Relaxed structures from a DFT study of an adatom of Au on free-standing monolayer 1T-HfSe2

They can include metastable forms and reference structures, such as a clean host or a free molecule. Learned potentials proposed many of the starting structures, and made any amorphous part.

A slab (AuHf36Se72, charge +2, net moment 1 μB), relaxed in r2SCAN+rVV10:
109
Lattice="22.5286 0 0 -11.2643 19.5103 0 0 0 19" pbc="T T F"
Se 5.657 1.091 7.573
Se 9.406 1.09 7.584
Se 1.966 1.152 7.556
Se 7.546 4.349 7.566
Se 11.305 4.342 7.619
Se 3.796 4.361 7.551
Se -1.91 7.563 7.632
Se 1.861 7.581 7.578
Se 5.651 7.597 7.558
Se 9.418 7.607 7.6
Se 13.166 7.597 7.645
Se -3.777 10.831 7.611
Se -0.027 10.834 7.575
Se 3.751 10.846 7.573
Se 7.521 10.847 7.608
Se 15.008 10.855 7.646
Se -5.662 14.088 7.617
Se -1.899 14.087 7.582
Se 1.866 14.101 7.593
Se -3.763 17.339 7.586
Se 0.006 17.345 7.598
Se 13.168 1.088 7.66
Se -0.047 4.291 7.693
Se 15.06 4.316 7.702
Se 16.898 7.574 7.665
Se 11.273 10.881 7.66
Se 5.633 14.122 7.657
Se 13.105 14.132 7.699
Se -7.543 17.338 7.651
Se 3.777 17.354 7.684
Se 18.774 4.29 7.758
Se 9.367 14.13 7.751
Se 16.989 1.023 7.885
Se 20.584 1.01 7.936
Se 7.538 17.417 7.906
Se 11.159 17.375 7.858
Hf 7.566 0.003 9.13
Hf 0.251 0.115 9.075
Hf 5.697 3.273 9.134
Hf 9.41 3.263 9.145
Hf 2.003 3.371 9.123
Hf 7.532 6.516 9.133
Hf 3.79 6.565 9.122
Hf 1.86 9.762 9.113
Hf 5.632 9.764 9.131
Hf -0.015 13.006 9.132
Hf 3.724 12.994 9.147
Hf -1.885 16.254 9.138
Hf 3.879 0.012 9.175
Hf 11.283 -0.001 9.167
Hf 13.133 3.255 9.225
Hf -0.009 6.525 9.163
Hf 11.273 6.511 9.18
Hf 15.017 6.508 9.234
Hf 18.76 6.511 9.249
Hf -1.891 9.76 9.159
Hf 9.39 9.75 9.185
Hf 13.141 9.756 9.206
Hf 16.889 9.759 9.197
Hf -7.514 13.01 9.209
Hf -3.762 13.006 9.159
Hf 7.475 12.965 9.214
Hf -5.626 16.253 9.157
Hf 1.847 16.257 9.179
Hf 15.012 0.001 9.273
Hf 16.86 3.246 9.328
Hf 20.625 3.275 9.342
Hf 11.266 12.99 9.278
Hf 5.567 16.228 9.282
Hf -9.378 16.261 9.29
Hf 9.32 16.162 9.412
Hf 7.506 19.448 9.654
Se 3.814 2.209 10.691
Se 7.527 2.174 10.697
Se 11.238 2.163 10.739
Se 5.646 5.439 10.68
Se 9.379 5.423 10.711
Se 1.921 5.459 10.703
Se 0.007 8.689 10.71
Se 3.744 8.679 10.688
Se 7.492 8.665 10.706
Se 11.256 8.669 10.749
Se -5.627 11.938 10.747
Se -1.883 11.928 10.711
Se 1.848 11.908 10.696
Se 5.576 11.879 10.73
Se -3.752 15.178 10.714
Se -0.033 15.157 10.712
Se -5.596 18.435 10.725
Se -1.895 18.418 10.71
Se 14.963 2.172 10.842
Se 13.121 5.431 10.77
Se -1.854 5.492 10.811
Se 16.882 5.462 10.828
Se -3.751 8.706 10.76
Se 15.017 8.691 10.772
Se 9.361 11.889 10.778
Se 13.156 11.918 10.792
Se 3.676 15.121 10.769
Se -7.474 15.189 10.781
Se 1.799 18.397 10.769
Se -9.326 18.505 10.762
Se 0.158 2.378 10.886
Se 7.388 15.038 10.862
Se 11.3 15.157 10.868
Se 5.431 18.35 10.933
Se 18.748 2.26 10.981
Au 21.413 0.347 11.424
Se 8.797 17.906 11.449

A slab (AuHf36Se72, charge +2, net moment 1 μB), relaxed in r2SCAN+rVV10:
109
Lattice="22.5286 0 0 -11.2643 19.5103 0 0 0 19" pbc="T T F"
Se 9.39 7.589 7.544
Se 5.607 1.066 7.626
Se 9.39 1.067 7.588
Se 13.17 1.066 7.629
Se 3.753 4.334 7.594
Se 7.505 4.325 7.562
Se 11.274 4.325 7.563
Se 15.023 4.336 7.595
Se 1.849 7.576 7.625
Se 5.621 7.588 7.561
Se 13.157 7.589 7.565
Se 16.927 7.576 7.628
Se -3.741 10.837 7.615
Se -0.011 10.838 7.614
Se 15.037 10.849 7.59
Se 3.741 10.85 7.588
Se 7.506 10.853 7.564
Se 11.273 10.852 7.565
Se -5.627 14.104 7.615
Se -1.876 14.092 7.608
Se 1.876 14.105 7.616
Se 5.63 14.124 7.629
Se 9.389 14.094 7.596
Se 13.147 14.123 7.629
Se -3.761 17.334 7.614
Se 0.012 17.335 7.616
Se -1.876 7.565 7.674
Se -7.528 17.355 7.675
Se 3.778 17.356 7.678
Se 1.813 1.047 7.757
Se 16.963 1.047 7.757
Se -0.063 4.298 7.755
Se 18.841 4.3 7.756
Se 7.512 17.419 7.758
Se 11.266 17.42 7.758
Se 20.653 1.084 7.928
Hf 9.389 3.255 9.119
Hf 7.518 6.508 9.107
Hf 11.26 6.508 9.11
Hf 9.388 9.749 9.11
Hf 5.635 9.755 9.119
Hf 13.143 9.754 9.122
Hf 3.786 0.001 9.243
Hf 14.996 0.003 9.246
Hf 1.958 3.298 9.157
Hf 5.67 3.251 9.16
Hf 13.109 3.252 9.162
Hf 16.82 3.297 9.154
Hf -3.768 6.528 9.244
Hf 0.016 6.53 9.242
Hf 3.773 6.536 9.16
Hf 15.004 6.534 9.163
Hf -5.627 9.768 9.161
Hf -1.876 9.763 9.192
Hf 1.877 9.77 9.157
Hf -7.495 13.004 9.161
Hf -3.748 13.011 9.169
Hf -0.002 13.011 9.169
Hf 3.745 13.006 9.16
Hf 7.491 12.977 9.163
Hf 11.285 12.976 9.164
Hf -9.372 16.234 9.244
Hf 5.622 16.238 9.247
Hf 9.39 16.166 9.156
Hf -5.624 16.256 9.192
Hf -1.875 16.256 9.169
Hf 1.874 16.258 9.195
Hf -3.742 19.504 9.157
Hf -0.006 19.503 9.161
Hf -1.873 3.302 9.424
Hf -11.219 19.488 9.428
Hf 7.474 19.488 9.426
Se 3.806 2.202 10.75
Se 7.532 2.176 10.706
Se 11.245 2.177 10.708
Se 1.932 5.447 10.75
Se 5.659 5.435 10.69
Se 9.388 5.427 10.669
Se 13.119 5.435 10.693
Se 3.773 8.687 10.706
Se 7.516 8.669 10.669
Se 11.26 8.669 10.671
Se 15.005 8.686 10.709
Se -5.63 11.924 10.726
Se -1.875 11.935 10.737
Se 1.88 11.923 10.725
Se 5.63 11.902 10.708
Se 9.388 11.895 10.694
Se 13.148 11.903 10.709
Se -3.744 15.171 10.737
Se -0.008 15.171 10.738
Se -1.876 18.429 10.725
Se 14.974 2.203 10.752
Se 16.846 5.445 10.751
Se -3.766 8.704 10.762
Se 0.016 8.704 10.76
Se -7.487 15.149 10.762
Se 3.736 15.148 10.764
Se 7.517 15.118 10.753
Se 11.261 15.118 10.752
Se -5.596 18.424 10.761
Se 1.845 18.424 10.764
Se -1.875 5.492 10.869
Se -9.322 18.391 10.87
Se 5.573 18.392 10.872
Se 0.24 2.307 10.992
Se 18.542 2.304 10.986
Se 9.388 18.156 10.99
Au 20.658 1.085 11.456

A slab (AuHf36Se72, charge +2, net moment 1 μB), relaxed in r2SCAN+rVV10:
109
Lattice="22.5286 0 0 -11.2643 19.5103 0 0 0 19" pbc="T T F"
Se 5.667 1.091 7.575
Se 9.414 1.091 7.583
Se 1.977 1.151 7.56
Se 7.555 4.35 7.568
Se 11.314 4.344 7.617
Se 3.807 4.361 7.556
Se -1.899 7.563 7.632
Se 1.871 7.58 7.58
Se 5.66 7.596 7.562
Se 9.427 7.607 7.603
Se 13.175 7.598 7.646
Se -3.768 10.832 7.612
Se -0.017 10.832 7.575
Se 3.76 10.844 7.572
Se 7.53 10.845 7.61
Se -5.654 14.088 7.622
Se -1.891 14.086 7.581
Se 1.875 14.098 7.588
Se -3.756 17.338 7.587
Se 0.013 17.345 7.593
Se 13.176 1.088 7.654
Se -0.034 4.29 7.695
Se 15.069 4.317 7.698
Se 16.906 7.576 7.664
Se 11.282 10.881 7.664
Se 15.017 10.857 7.65
Se 5.643 14.119 7.653
Se 13.115 14.132 7.706
Se -7.535 17.336 7.657
Se 3.785 17.353 7.676
Se 18.783 4.291 7.754
Se 9.378 14.127 7.753
Se 16.996 1.024 7.877
Se 20.597 1.008 7.934
Se 7.549 17.412 7.9
Se 11.171 17.373 7.861
Hf 7.574 0.002 9.132
Hf 0.26 0.114 9.08
Hf 5.707 3.272 9.137
Hf 9.419 3.262 9.144
Hf 2.014 3.367 9.129
Hf 7.541 6.515 9.136
Hf 3.8 6.564 9.126
Hf 1.87 9.762 9.114
Hf 5.642 9.763 9.133
Hf -0.007 13.005 9.13
Hf 3.733 12.994 9.144
Hf -1.875 16.253 9.135
Hf 3.887 0.01 9.178
Hf 13.141 3.253 9.221
Hf -3.76 6.511 9.247
Hf 0.001 6.524 9.165
Hf 11.283 6.51 9.181
Hf 15.025 6.509 9.233
Hf 9.399 9.749 9.189
Hf -5.631 9.759 9.199
Hf -1.881 9.759 9.16
Hf 13.15 9.757 9.21
Hf -7.505 13.011 9.216
Hf -3.753 13.006 9.161
Hf 7.485 12.965 9.214
Hf -5.616 16.252 9.162
Hf 1.857 16.255 9.171
Hf 0.026 19.508 9.161
Hf 15.018 -0.001 9.265
Hf 16.867 3.248 9.324
Hf 20.632 3.277 9.336
Hf 11.274 12.99 9.284
Hf 5.578 16.228 9.275
Hf -9.369 16.261 9.298
Hf 9.331 16.162 9.413
Hf 7.509 19.451 9.639
Se 3.826 2.208 10.695
Se 7.539 2.173 10.698
Se 11.248 2.161 10.736
Se 5.656 5.438 10.684
Se 9.389 5.421 10.712
Se 1.93 5.459 10.706
Se 0.016 8.689 10.711
Se 3.753 8.679 10.691
Se 7.501 8.664 10.709
Se -1.872 11.927 10.711
Se 1.857 11.908 10.695
Se 5.583 11.879 10.729
Se -3.74 15.177 10.716
Se -0.022 15.156 10.708
Se -5.584 18.435 10.728
Se -1.882 18.417 10.708
Se 14.972 2.169 10.836
Se 13.132 5.429 10.768
Se -1.847 5.49 10.809
Se 16.892 5.459 10.825
Se -3.741 8.704 10.76
Se 11.265 8.667 10.752
Se 15.027 8.688 10.773
Se -5.615 11.936 10.751
Se 9.368 11.889 10.782
Se 13.165 11.916 10.797
Se 3.684 15.121 10.763
Se -7.464 15.189 10.787
Se 1.809 18.396 10.762
Se -9.312 18.505 10.766
Se 0.166 2.378 10.881
Se 7.393 15.038 10.859
Se 11.307 15.156 10.874
Se 5.44 18.35 10.925
Se 18.757 2.256 10.974
Au 21.453 0.334 11.444
Se 8.809 17.912 11.44

A slab (AuHf36Se72, charge +1), relaxed in r2SCAN+rVV10:
109
Lattice="22.5286 0 0 -11.2643 19.5103 0 0 0 19" pbc="T T F"
Se 9.388 7.59 7.542
Se 5.606 1.067 7.624
Se 9.39 1.067 7.583
Se 13.173 1.065 7.628
Se 3.749 4.335 7.595
Se 7.502 4.326 7.559
Se 11.275 4.325 7.56
Se 15.027 4.334 7.595
Se 1.848 7.575 7.63
Se 5.619 7.589 7.563
Se 13.158 7.588 7.561
Se 16.929 7.574 7.627
Se -3.741 10.836 7.613
Se -0.009 10.837 7.615
Se 15.036 10.85 7.586
Se 3.74 10.851 7.591
Se 7.504 10.855 7.566
Se 11.271 10.855 7.563
Se -5.628 14.103 7.611
Se -1.875 14.092 7.606
Se 1.878 14.104 7.617
Se 5.631 14.126 7.634
Se 9.387 14.097 7.598
Se 13.145 14.124 7.627
Se -3.761 17.335 7.61
Se 0.012 17.335 7.614
Se -1.875 7.562 7.678
Se -7.531 17.357 7.673
Se 3.78 17.356 7.681
Se 1.811 1.048 7.76
Se 16.968 1.045 7.766
Se -0.066 4.298 7.763
Se 18.844 4.297 7.763
Se 7.511 17.421 7.767
Se 11.265 17.421 7.761
Se 20.653 1.084 7.94
Hf 9.39 3.255 9.113
Hf 7.517 6.508 9.105
Hf 11.26 6.508 9.104
Hf 9.388 9.749 9.107
Hf 5.635 9.756 9.12
Hf 13.143 9.754 9.116
Hf 3.786 0.002 9.243
Hf 14.995 0.004 9.249
Hf 1.957 3.298 9.157
Hf 5.669 3.251 9.158
Hf 13.112 3.252 9.159
Hf 16.825 3.295 9.158
Hf -3.769 6.526 9.245
Hf 0.016 6.53 9.248
Hf 3.772 6.536 9.161
Hf 15.006 6.532 9.159
Hf -5.629 9.767 9.157
Hf -1.877 9.763 9.189
Hf 1.877 9.769 9.16
Hf -7.497 13.003 9.157
Hf -3.749 13.01 9.165
Hf -0.003 13.011 9.168
Hf 3.745 13.005 9.164
Hf 7.491 12.98 9.165
Hf 11.284 12.977 9.164
Hf -9.372 16.233 9.242
Hf 9.389 16.169 9.158
Hf -5.625 16.256 9.185
Hf -1.875 16.256 9.165
Hf 1.874 16.258 9.192
Hf -3.743 19.504 9.153
Hf -0.006 19.505 9.157
Hf 5.622 16.238 9.253
Hf -1.871 3.301 9.437
Hf -11.217 19.487 9.432
Hf 7.475 19.487 9.441
Se 3.807 2.203 10.747
Se 7.532 2.177 10.699
Se 11.244 2.178 10.701
Se 5.659 5.434 10.687
Se 9.389 5.426 10.662
Se 13.118 5.435 10.687
Se 16.844 5.446 10.75
Se 3.773 8.687 10.706
Se 7.517 8.668 10.666
Se 11.261 8.668 10.664
Se 15.003 8.687 10.702
Se -5.632 11.924 10.72
Se -1.877 11.935 10.732
Se 1.878 11.923 10.725
Se 5.63 11.901 10.709
Se 9.389 11.894 10.692
Se 13.148 11.902 10.703
Se -3.745 15.171 10.73
Se -0.009 15.172 10.733
Se -1.877 18.43 10.719
Se 14.972 2.205 10.751
Se 1.934 5.447 10.75
Se -3.767 8.705 10.758
Se 0.014 8.705 10.761
Se -7.486 15.149 10.756
Se 3.733 15.148 10.764
Se 7.518 15.116 10.755
Se 11.262 15.117 10.75
Se -5.595 18.423 10.754
Se 1.842 18.424 10.76
Se -1.877 5.495 10.875
Se -9.319 18.391 10.87
Se 5.569 18.391 10.878
Se 0.24 2.306 10.994
Se 18.541 2.305 10.992
Se 9.392 18.156 10.994
Au 20.657 1.086 11.458

A slab (AuHf36Se72, charge +1), relaxed in r2SCAN+rVV10:
109
Lattice="22.5286 0 0 -11.2643 19.5103 0 0 0 19" pbc="T T F"
Se 1.979 1.154 7.541
Se 5.664 1.094 7.569
Se 9.412 1.094 7.585
Se 11.311 4.345 7.631
Se 3.803 4.36 7.55
Se 7.553 4.351 7.574
Se -1.909 7.562 7.638
Se 1.865 7.58 7.58
Se 5.656 7.593 7.566
Se 9.424 7.607 7.616
Se -3.776 10.828 7.618
Se -0.025 10.831 7.578
Se 3.757 10.845 7.577
Se 7.527 10.843 7.619
Se -5.66 14.084 7.619
Se -1.896 14.085 7.582
Se 1.871 14.1 7.594
Se -7.538 17.336 7.647
Se -3.757 17.339 7.582
Se 0.012 17.346 7.597
Se 13.172 1.092 7.665
Se -0.043 4.292 7.691
Se 15.063 4.317 7.715
Se 13.169 7.596 7.663
Se 16.899 7.572 7.679
Se 11.277 10.878 7.676
Se 15.009 10.851 7.659
Se 5.64 14.121 7.661
Se 13.107 14.128 7.706
Se 3.783 17.353 7.686
Se 18.776 4.292 7.765
Se 9.372 14.128 7.763
Se 16.994 1.024 7.891
Se 20.59 1.01 7.938
Se 7.548 17.415 7.916
Se 11.163 17.367 7.857
Hf 7.574 0.001 9.125
Hf 0.264 0.112 9.051
Hf 5.703 3.27 9.138
Hf 2.009 3.371 9.115
Hf 7.538 6.514 9.144
Hf 3.795 6.565 9.125
Hf 1.863 9.762 9.114
Hf 5.636 9.763 9.138
Hf -0.01 13.006 9.131
Hf 3.727 12.994 9.148
Hf -1.878 16.251 9.134
Hf 3.889 0.006 9.169
Hf 9.417 3.262 9.152
Hf 13.138 3.254 9.235
Hf -0.007 6.524 9.163
Hf 11.28 6.51 9.197
Hf 15.023 6.508 9.25
Hf 9.394 9.748 9.201
Hf -5.632 9.757 9.208
Hf -1.885 9.76 9.164
Hf 13.147 9.754 9.223
Hf -7.506 13.006 9.214
Hf -3.754 13.004 9.161
Hf 7.479 12.963 9.222
Hf -5.618 16.249 9.151
Hf 1.853 16.256 9.178
Hf 0.024 19.506 9.167
Hf 15.015 0 9.272
Hf 16.864 3.245 9.335
Hf 20.628 3.272 9.338
Hf 18.766 6.509 9.258
Hf 11.272 12.987 9.29
Hf 5.571 16.227 9.284
Hf -9.369 16.256 9.29
Hf 9.323 16.157 9.424
Hf 7.505 19.443 9.658
Se 3.817 2.205 10.683
Se 7.531 2.168 10.696
Se 11.243 2.159 10.743
Se 1.923 5.45 10.7
Se 5.648 5.435 10.683
Se 9.381 5.419 10.72
Se 0.014 8.686 10.709
Se 3.745 8.674 10.69
Se 7.494 8.664 10.715
Se -1.876 11.928 10.711
Se 1.853 11.907 10.694
Se 5.577 11.875 10.732
Se -3.746 15.179 10.709
Se -0.027 15.156 10.708
Se -5.59 18.434 10.718
Se -1.89 18.417 10.704
Se 14.972 2.167 10.847
Se 13.127 5.428 10.782
Se -1.845 5.486 10.812
Se 16.891 5.457 10.837
Se -3.743 8.704 10.767
Se 11.26 8.668 10.763
Se 15.024 8.69 10.784
Se -5.619 11.94 10.751
Se 9.366 11.892 10.789
Se 13.164 11.92 10.802
Se 3.683 15.121 10.769
Se -7.466 15.192 10.779
Se 1.805 18.397 10.766
Se -9.32 18.51 10.75
Se 0.166 2.374 10.879
Se 7.392 15.034 10.866
Se 11.31 15.163 10.875
Se 5.437 18.353 10.934
Se 18.76 2.256 10.982
Au 21.439 0.334 11.405
Se 8.804 17.909 11.459

A slab (AuHf36Se72, charge +1), relaxed in r2SCAN+rVV10:
109
Lattice="22.5286 0 0 -11.2643 19.5103 0 0 0 19" pbc="T T F"
Se 1.875 1.083 7.442
Se 5.644 1.103 7.403
Se 9.39 1.097 7.387
Se 13.142 1.097 7.387
Se 16.888 1.102 7.404
Se 20.655 1.084 7.443
Se 0 4.309 7.43
Se 3.776 4.337 7.404
Se 7.513 4.338 7.408
Se 11.265 4.342 7.403
Se 15.017 4.338 7.407
Se 18.755 4.337 7.404
Se -1.879 7.579 7.375
Se 1.882 7.579 7.375
Se 5.645 7.584 7.389
Se 9.392 7.586 7.404
Se 13.138 7.586 7.404
Se 16.886 7.584 7.387
Se -3.761 10.836 7.363
Se 0.002 10.836 7.353
Se 3.764 10.836 7.364
Se 7.52 10.833 7.389
Se 11.265 10.837 7.408
Se 15.01 10.832 7.388
Se -5.641 14.093 7.374
Se -1.879 14.093 7.352
Se 1.882 14.093 7.353
Se 5.643 14.093 7.375
Se 9.398 14.074 7.404
Se 13.133 14.073 7.405
Se 11.266 17.347 7.442
Se -7.534 17.358 7.432
Se -3.76 17.35 7.374
Se 0.002 17.352 7.363
Se 3.763 17.351 7.375
Se 7.534 17.358 7.43
Hf 0 -0.001 8.891
Hf 11.265 0 8.933
Hf -3.764 6.53 8.947
Hf 0.001 6.525 8.938
Hf 3.766 6.529 8.947
Hf -5.63 9.756 8.934
Hf -1.875 9.764 8.913
Hf 1.877 9.764 8.914
Hf 5.632 9.756 8.935
Hf -7.491 12.985 8.947
Hf -3.746 13.005 8.912
Hf 0.001 13.008 8.905
Hf 3.748 13.005 8.914
Hf 7.492 12.985 8.948
Hf -5.614 16.249 8.938
Hf 5.614 16.249 8.938
Hf -1.87 16.255 8.912
Hf 1.871 16.254 8.913
Hf -3.726 19.507 8.944
Hf 3.728 19.508 8.947
Hf 3.825 0.025 8.961
Hf 18.707 0.023 8.963
Hf 1.932 3.299 8.96
Hf 5.666 3.272 8.985
Hf 9.399 3.257 8.963
Hf 13.133 3.257 8.962
Hf 16.866 3.27 8.983
Hf 20.598 3.3 8.963
Hf 7.52 6.511 8.964
Hf 11.266 6.504 8.97
Hf 15.012 6.51 8.963
Hf 9.387 9.745 8.964
Hf 13.145 9.744 8.964
Hf 11.265 12.969 8.986
Hf 9.372 16.187 8.961
Hf 13.155 16.186 8.961
Se 3.761 2.172 10.529
Se 7.523 2.16 10.519
Se 11.266 2.157 10.511
Se 15.008 2.161 10.519
Se 18.768 2.173 10.531
Se 5.632 5.434 10.521
Se 9.388 5.42 10.522
Se 13.143 5.42 10.522
Se 16.898 5.434 10.519
Se -1.885 5.453 10.508
Se 1.887 5.452 10.508
Se -3.746 8.688 10.492
Se 0.001 8.687 10.482
Se 3.748 8.688 10.493
Se 7.501 8.678 10.513
Se 11.266 8.672 10.523
Se 15.03 8.678 10.512
Se -5.613 11.922 10.492
Se -1.871 11.927 10.47
Se 1.873 11.927 10.471
Se 5.616 11.923 10.493
Se 9.375 11.917 10.521
Se 13.156 11.917 10.52
Se -7.484 15.151 10.508
Se -3.741 15.168 10.481
Se 0.001 15.17 10.47
Se 3.743 15.169 10.482
Se 7.488 15.153 10.509
Se 11.264 15.169 10.531
Se -5.597 18.419 10.507
Se -1.866 18.413 10.491
Se 1.868 18.413 10.492
Se 5.601 18.419 10.508
Se 0 2.328 10.572
Se -9.245 18.345 10.574
Se 9.253 18.351 10.57
Au 0.009 0 11.648

A slab (AuHf36Se72, net moment 1 μB), relaxed in r2SCAN+rVV10:
109
Lattice="22.5286 0 0 -11.2643 19.5103 0 0 0 19" pbc="T T F"
Se 9.39 1.099 7.341
Se 13.146 1.099 7.349
Se -1.88 7.574 7.337
Se 1.878 7.575 7.333
Se 5.645 7.583 7.347
Se -3.765 10.831 7.319
Se 0.001 10.833 7.306
Se 3.767 10.835 7.32
Se -5.645 14.094 7.329
Se -1.881 14.092 7.302
Se 1.885 14.094 7.307
Se 5.647 14.098 7.339
Se -3.765 17.35 7.324
Se 0.004 17.355 7.314
Se 3.769 17.352 7.337
Se 1.847 1.069 7.434
Se 5.633 1.097 7.363
Se 16.897 1.097 7.38
Se 20.678 1.069 7.443
Se -0.002 4.308 7.375
Se 3.764 4.333 7.367
Se 7.506 4.335 7.365
Se 11.268 4.344 7.37
Se 15.027 4.334 7.377
Se 18.763 4.332 7.38
Se 9.395 7.587 7.371
Se 13.139 7.585 7.375
Se 16.886 7.58 7.355
Se 7.523 10.834 7.353
Se 11.266 10.846 7.376
Se 15.007 10.831 7.352
Se 9.397 14.083 7.378
Se 13.131 14.081 7.372
Se -7.537 17.357 7.368
Se 7.536 17.359 7.381
Se 11.263 17.374 7.437
Hf 3.802 0.014 8.928
Hf 7.525 -0.002 8.894
Hf 11.265 0.004 8.89
Hf 15.004 -0.001 8.91
Hf 18.728 0.014 8.944
Hf 1.912 3.287 8.933
Hf 5.645 3.26 8.944
Hf 9.392 3.255 8.918
Hf 13.138 3.255 8.926
Hf 20.618 3.287 8.941
Hf -3.76 6.52 8.912
Hf 0.001 6.51 8.903
Hf 3.762 6.519 8.902
Hf 7.515 6.506 8.921
Hf 11.265 6.504 8.935
Hf 15.015 6.506 8.931
Hf -1.877 9.759 8.87
Hf 1.879 9.759 8.869
Hf 5.636 9.755 8.897
Hf 9.388 9.751 8.929
Hf 13.142 9.751 8.93
Hf 16.894 9.755 8.899
Hf -7.499 12.996 8.904
Hf -3.752 13.005 8.865
Hf 0.001 13.008 8.854
Hf 3.753 13.005 8.871
Hf 7.501 12.995 8.911
Hf 9.376 16.212 8.94
Hf 13.154 16.212 8.932
Hf -5.627 16.257 8.893
Hf -1.873 16.259 8.861
Hf 1.875 16.258 8.868
Hf 5.628 16.257 8.907
Hf 0.002 0 8.963
Hf 16.885 3.26 8.96
Hf 11.265 12.993 8.957
Se 0.001 8.689 10.438
Se 3.745 8.687 10.448
Se -5.611 11.926 10.448
Se -1.87 11.93 10.42
Se 1.87 11.928 10.421
Se -3.74 15.169 10.43
Se -0.002 15.169 10.417
Se 3.74 15.168 10.44
Se -1.869 18.41 10.44
Se 1.865 18.41 10.448
Se 3.762 2.171 10.504
Se 7.519 2.156 10.473
Se 11.262 2.155 10.473
Se 15.007 2.157 10.487
Se 18.771 2.172 10.518
Se 5.629 5.433 10.477
Se 9.384 5.416 10.484
Se 13.143 5.418 10.49
Se 16.901 5.435 10.489
Se -1.883 5.459 10.48
Se 1.888 5.458 10.473
Se -3.743 8.69 10.452
Se 7.499 8.676 10.477
Se 11.265 8.673 10.49
Se 15.031 8.679 10.481
Se 5.612 11.923 10.452
Se 9.374 11.919 10.487
Se 13.159 11.921 10.485
Se 7.481 15.149 10.481
Se -7.477 15.15 10.471
Se 11.268 15.172 10.513
Se -5.593 18.416 10.466
Se 5.594 18.415 10.481
Se 0.005 2.35 10.565
Se -9.223 18.334 10.56
Se 9.231 18.334 10.57
Au -11.256 19.506 11.698

A slab (AuHf36Se72, net moment 1 μB), relaxed in r2SCAN+rVV10:
109
Lattice="22.5286 0 0 -11.2643 19.5103 0 0 0 19" pbc="T T F"
Se 7.504 4.325 7.632
Se 11.274 4.325 7.633
Se 5.62 7.588 7.633
Se 9.389 7.589 7.611
Se 13.158 7.588 7.633
Se 7.505 10.853 7.634
Se 11.272 10.853 7.633
Se 5.606 1.064 7.695
Se 9.389 1.066 7.66
Se 13.172 1.064 7.696
Se 3.743 4.33 7.672
Se 15.035 4.329 7.673
Se 1.847 7.575 7.696
Se 16.931 7.575 7.696
Se -3.743 10.837 7.689
Se -0.008 10.837 7.69
Se 15.038 10.85 7.66
Se 3.74 10.85 7.661
Se -5.628 14.102 7.689
Se -1.875 14.092 7.683
Se 1.877 14.102 7.69
Se 5.63 14.127 7.697
Se 9.388 14.107 7.673
Se 13.147 14.126 7.695
Se -3.76 17.337 7.689
Se 0.01 17.337 7.689
Se -7.529 17.356 7.749
Se 1.816 1.048 7.831
Se 16.961 1.047 7.832
Se -0.062 4.302 7.831
Se 18.84 4.301 7.832
Se -1.876 7.564 7.75
Se 3.778 17.356 7.751
Se 7.51 17.417 7.832
Se 11.267 17.417 7.831
Se 20.653 1.085 7.981
Hf 7.516 0.002 9.232
Hf 11.262 0.002 9.233
Hf 5.655 3.254 9.227
Hf 9.389 3.256 9.186
Hf 13.124 3.255 9.228
Hf 3.768 6.521 9.228
Hf 7.514 6.506 9.173
Hf 11.264 6.506 9.173
Hf 15.01 6.521 9.228
Hf -5.633 9.759 9.234
Hf 1.882 9.76 9.234
Hf 5.636 9.755 9.187
Hf 9.389 9.754 9.174
Hf 13.142 9.754 9.186
Hf -7.506 13.004 9.233
Hf -3.752 13.009 9.242
Hf 0.001 13.009 9.243
Hf 3.755 13.005 9.234
Hf 7.502 12.99 9.229
Hf 11.275 12.989 9.229
Hf -1.875 16.259 9.242
Hf 3.778 0.005 9.32
Hf 15 0.005 9.321
Hf 1.93 3.282 9.255
Hf 16.849 3.281 9.256
Hf -3.766 6.521 9.321
Hf 0.015 6.522 9.321
Hf -1.876 9.759 9.262
Hf -9.377 16.239 9.32
Hf 5.627 16.241 9.322
Hf 9.389 16.201 9.255
Hf -5.629 16.259 9.261
Hf 1.878 16.259 9.262
Hf -1.874 3.298 9.5
Hf -11.222 19.489 9.5
Hf 7.473 19.489 9.5
Se 9.389 5.428 10.733
Se 7.518 8.668 10.734
Se 11.26 8.668 10.733
Se 3.815 2.195 10.825
Se 7.532 2.179 10.773
Se 11.245 2.179 10.774
Se 14.963 2.195 10.827
Se 5.659 5.435 10.764
Se 13.119 5.435 10.764
Se 1.931 5.458 10.826
Se 16.847 5.458 10.827
Se -3.765 8.707 10.832
Se 0.014 8.707 10.832
Se 3.776 8.686 10.775
Se 15.002 8.685 10.774
Se -5.632 11.923 10.795
Se -1.876 11.934 10.806
Se 1.881 11.923 10.796
Se 5.632 11.901 10.775
Se 9.389 11.896 10.765
Se 13.146 11.901 10.774
Se -7.483 15.148 10.831
Se 3.732 15.149 10.832
Se 7.505 15.113 10.827
Se 11.273 15.113 10.826
Se -3.744 15.171 10.805
Se -0.007 15.171 10.806
Se -5.594 18.421 10.83
Se -1.876 18.43 10.795
Se 1.843 18.421 10.832
Se -1.876 5.494 10.952
Se -9.321 18.391 10.951
Se 5.571 18.391 10.952
Se 0.274 2.326 11.091
Se 18.504 2.326 11.092
Se 9.39 18.115 11.091
Au 20.652 1.086 11.389
